Relaxed structures: I4/mmm Cs2HgO2(001) on R-3m AgInO2(01-12)

5 cells of Cs2HgO2(001) on 4 of AgInO2(01-12), with [120] along [4-1-3-1]; the film is strained by −4.5% and −4.9% in the plane and +4.5% along its normal. The learned potential PET-MAD placed the film on the substrate, for up to three pairs of terminations. DFT then relaxed up to 6 Å on each side of the interface, with the rest of the substrate held and the rest of the film rigid, and the same atoms of each slab alone.

The interface (36 Ag, 30 Cs, 15 Hg, 36 In and 102 O atoms), relaxed in r2SCAN+rVV10:
219
Lattice="6.5509 6.5816 0 -6.5509 6.5816 0 0 0 60.48" pbc="T T F"
O -0.001 2.051 7.114
O -3.276 8.633 7.114
O -0.001 8.633 7.114
O 3.275 8.633 7.114
Ag 0.001 0.081 7.806
In -1.638 3.17 7.753
In 1.637 3.17 7.753
Ag -3.275 6.663 7.806
Ag 0.001 6.663 7.806
Ag 3.276 6.663 7.806
In -1.638 9.751 7.753
In 1.637 9.751 7.753
O -3.275 4.594 8.216
O 0 4.594 8.216
O 3.275 4.594 8.216
O 0 11.176 8.216
O -1.638 2.88 9.885
O 1.638 2.88 9.885
O -1.638 9.462 9.885
O 1.638 9.462 9.885
In -3.275 4.196 10.387
In 0 4.196 10.387
In 3.276 4.196 10.387
In 0 10.778 10.387
Ag -4.911 7.475 10.472
Ag -1.635 7.475 10.472
Ag 1.64 7.475 10.472
Ag 4.916 7.475 10.472
O -4.913 5.473 11.003
O -1.637 5.473 11.003
O 1.638 5.473 11.003
O 4.913 5.473 11.003
O -3.275 3.678 12.516
O 0 3.678 12.516
O 3.275 3.678 12.516
O 0 10.26 12.516
Ag 0 1.691 13.112
In -4.913 4.982 13.112
In -1.638 4.982 13.112
In 1.638 4.982 13.112
In 4.913 4.982 13.112
Ag -3.275 8.273 13.112
Ag 0 8.273 13.112
Ag 3.275 8.273 13.112
O -3.275 6.286 13.708
O 0 6.286 13.708
O 3.275 6.286 13.708
O 0 12.868 13.708
O -1.638 4.493 15.233
O 1.638 4.493 15.233
O -1.638 11.075 15.233
O 1.638 11.075 15.233
Ag -1.638 2.506 15.829
Ag 1.638 2.506 15.829
In -3.275 5.797 15.829
In 0 5.797 15.829
In 3.275 5.797 15.829
Ag -1.638 9.088 15.829
Ag 1.638 9.088 15.829
In 0 12.379 15.829
O -4.913 7.101 16.425
O -1.638 7.101 16.425
O 1.638 7.101 16.425
O 4.913 7.101 16.425
O -3.275 5.308 17.95
O 0 5.309 17.95
O 3.276 5.309 17.95
O 0 11.89 17.95
Ag -3.275 3.321 18.546
Ag 0 3.321 18.546
Ag 3.275 3.321 18.546
In -4.913 6.612 18.546
In -1.638 6.612 18.546
In 1.638 6.612 18.546
In 4.913 6.612 18.546
Ag 0 9.903 18.546
O 0 1.334 19.142
O -3.275 7.916 19.142
O 0 7.916 19.142
O 3.275 7.916 19.142
O -4.913 6.123 20.667
O -1.638 6.123 20.667
O 1.638 6.123 20.667
O 4.913 6.123 20.667
In 0 0.846 21.263
Ag -1.638 4.136 21.263
Ag 1.638 4.136 21.263
In -3.275 7.427 21.263
In 0 7.427 21.263
In 3.275 7.427 21.263
Ag -1.638 10.718 21.263
Ag 1.638 10.718 21.263
O -1.638 2.149 21.859
O 1.638 2.15 21.859
O -1.638 8.731 21.859
O 1.638 8.731 21.859
O 0 0.357 23.384
O -3.276 6.939 23.384
O 0 6.939 23.384
O 3.275 6.939 23.384
In -1.638 1.661 23.98
In 1.638 1.661 23.98
Ag -3.275 4.951 23.98
Ag 0 4.952 23.98
Ag 3.275 4.952 23.98
In -1.638 8.242 23.98
In 1.638 8.242 23.98
Ag 0 11.533 23.98
O 0 2.964 24.576
O -3.275 9.546 24.576
O 0 9.546 24.576
O 3.275 9.546 24.576
O -4.911 7.761 26.112
O -1.646 7.759 26.108
O 1.634 7.753 26.104
O 4.918 7.755 26.108
Ag -4.915 5.757 26.625
Ag -1.643 5.754 26.616
Ag 1.637 5.751 26.628
Ag 4.915 5.754 26.636
In 0.002 2.455 26.706
In -3.279 9.045 26.708
In -0.006 9.041 26.689
In 3.275 9.034 26.689
O -1.637 3.771 27.226
O -1.64 10.352 27.245
O 1.635 10.352 27.219
O 1.635 3.771 27.253
O -0.004 2.045 28.91
O -3.278 8.624 28.915
O -0.004 8.616 28.871
O 3.271 8.621 28.87
Ag -0.03 6.529 29.197
In -1.651 3.463 29.331
Ag -3.288 6.539 29.263
Ag 3.28 6.554 29.264
In 1.627 10.021 29.32
Ag 0.013 13.136 29.321
In 1.636 3.468 29.369
In -1.629 10.027 29.356
O -3.295 4.573 30.004
O -0.015 4.588 30.025
O 3.287 4.592 30.011
O 0.007 11.156 30.036
Cs 4.6 5.455 32.749
Cs 0.682 6.661 32.686
Cs -3.275 8.052 32.697
Cs -0.686 2.867 32.833
Cs 1.925 10.822 32.878
O 1.978 4.068 33.544
O 3.242 8.104 33.502
O -0.694 9.333 33.467
O -1.94 5.509 33.598
O -5.885 6.877 33.57
Hg -0.704 9.352 35.422
Hg 1.946 4.094 35.494
Hg -1.978 5.479 35.544
Hg -5.918 6.817 35.52
Hg 3.231 8.08 35.455
O 3.228 8.064 37.426
O -0.707 9.383 37.393
O 1.911 4.124 37.464
O -2.017 5.441 37.513
O -5.943 6.753 37.488
Cs -0.701 2.807 38.005
Cs 4.539 5.44 38.005
Cs 0.609 6.756 38.005
Cs -3.322 8.073 38.005
Cs 1.919 10.705 38.005
Cs 1.919 4.122 40.495
Cs -2.012 5.438 40.495
Cs -5.942 6.754 40.495
Cs 3.229 8.071 40.495
Cs -0.702 9.387 40.495
O -0.698 2.805 41.074
O 4.543 5.437 41.074
O 0.612 6.754 41.074
O -3.318 8.07 41.074
O 1.922 10.703 41.074
Hg -0.699 2.806 43.06
Hg 4.541 5.439 43.06
Hg 0.611 6.755 43.06
Hg -3.32 8.072 43.06
Hg 1.921 10.704 43.06
O -0.7 2.808 45.045
O 4.541 5.44 45.045
O 0.611 6.757 45.045
O -3.32 8.073 45.045
O 1.921 10.706 45.045
Cs 1.919 4.124 45.622
Cs -2.012 5.44 45.622
Cs -5.942 6.756 45.622
Cs 3.229 8.073 45.622
Cs -0.701 9.389 45.622
Cs -0.702 2.805 48.112
Cs 4.539 5.438 48.112
Cs 0.609 6.754 48.112
Cs -3.322 8.071 48.112
Cs 1.919 10.703 48.112
O 1.922 4.121 48.691
O -2.008 5.437 48.691
O -5.939 6.754 48.691
O 3.232 8.07 48.691
O -0.698 9.386 48.691
Hg 1.924 4.123 50.663
Hg -2.006 5.439 50.663
Hg -5.937 6.755 50.663
Hg 3.234 8.072 50.663
Hg -0.696 9.388 50.663
O 1.931 4.125 52.629
O -1.999 5.441 52.629
O -5.93 6.757 52.629
O 3.241 8.074 52.629
O -0.689 9.39 52.629
Cs -0.693 2.807 53.354
Cs 4.547 5.44 53.354
Cs 0.617 6.756 53.354
Cs -3.314 8.073 53.354
Cs 1.927 10.705 53.354

The strained slab of I4/mmm Cs2HgO2(001) alone (30 Cs, 15 Hg and 30 O atoms), relaxed in r2SCAN+rVV10:
75
Lattice="6.5509 6.5816 0 -6.5509 6.5816 0 0 0 34.56" pbc="T T F"
Cs -0.701 2.804 7.052
Cs 4.542 5.436 7.051
Cs 0.611 6.751 7.051
Cs -3.32 8.07 7.052
Cs 1.92 10.703 7.051
O 1.923 4.121 7.711
O -2.008 5.438 7.712
O -5.94 6.754 7.712
O 3.232 8.071 7.711
O -0.697 9.387 7.712
Hg 1.917 4.119 9.677
Hg -2.014 5.435 9.678
Hg -5.946 6.752 9.678
Hg 3.226 8.068 9.677
Hg -0.703 9.384 9.678
O 1.91 4.117 11.643
O -2.02 5.433 11.644
O -5.95 6.75 11.644
O 3.221 8.065 11.643
O -0.71 9.382 11.644
Cs -0.709 2.8 12.24
Cs 4.531 5.433 12.24
Cs 0.601 6.749 12.24
Cs -3.33 8.066 12.24
Cs 1.911 10.698 12.24
Cs 1.911 4.114 14.73
Cs -2.02 5.431 14.73
Cs -5.95 6.747 14.73
Cs 3.221 8.063 14.73
Cs -0.71 9.38 14.73
O -0.706 2.797 15.31
O 4.535 5.43 15.31
O 0.604 6.747 15.31
O -3.327 8.063 15.31
O 1.914 10.695 15.31
Hg -0.707 2.799 17.295
Hg 4.533 5.432 17.295
Hg 0.603 6.748 17.295
Hg -3.328 8.064 17.295
Hg 1.913 10.697 17.295
O -0.708 2.8 19.281
O 4.533 5.433 19.281
O 0.603 6.75 19.281
O -3.328 8.066 19.281
O 1.913 10.698 19.281
Cs 1.911 4.117 19.858
Cs -2.02 5.433 19.858
Cs -5.95 6.749 19.858
Cs 3.221 8.066 19.858
Cs -0.709 9.382 19.858
Cs -0.71 2.798 22.347
Cs 4.531 5.431 22.347
Cs 0.601 6.747 22.347
Cs -3.33 8.063 22.347
Cs 1.911 10.696 22.347
O 1.914 4.114 22.927
O -2.016 5.43 22.927
O -5.947 6.746 22.927
O 3.224 8.063 22.927
O -0.706 9.379 22.927
Hg 1.916 4.116 24.898
Hg -2.014 5.432 24.898
Hg -5.945 6.748 24.898
Hg 3.226 8.065 24.898
Hg -0.704 9.381 24.898
O 1.923 4.117 26.864
O -2.007 5.434 26.864
O -5.938 6.75 26.864
O 3.233 8.066 26.864
O -0.697 9.383 26.864
Cs -0.701 2.8 27.59
Cs 4.539 5.433 27.59
Cs 0.609 6.749 27.59
Cs -3.322 8.066 27.59
Cs 1.919 10.698 27.59
